Relaxed structures from a DFT study of gaseous OsCl4; name: osmium tetrachloride

They can include metastable forms and fragments. An ion may have rearranged or come apart. Learned potentials proposed many of the starting structures.

The neutral form of OsCl4 (4 Cl and 1 Os atoms, quintet), relaxed in ωB97X-D3(BJ):
5
pbc="F F F"
Os 0 0 0
Cl -1.17 1.437 -1.251
Cl -0.642 0.879 1.953
Cl 2.027 -0.607 0.722
Cl -0.216 -1.71 -1.425

The cation of OsCl4 (4 Cl and 1 Os atoms, charge +1, doublet), relaxed in ωB97X-D3(BJ):
5
pbc="F F F"
Os 0.001 0.002 -0.001
Cl -0.459 1.632 -1.318
Cl -1.011 0.368 1.854
Cl 2.135 -0.102 0.196
Cl -0.666 -1.901 -0.731

The anion of OsCl4 (4 Cl and 1 Os atoms, charge -1, quartet), relaxed in ωB97X-D3(BJ):
5
pbc="F F F"
Os 0 0.001 0
Cl -1.857 0.934 -0.955
Cl -0.296 1.308 1.854
Cl 1.857 -0.936 0.954
Cl 0.296 -1.307 -1.853
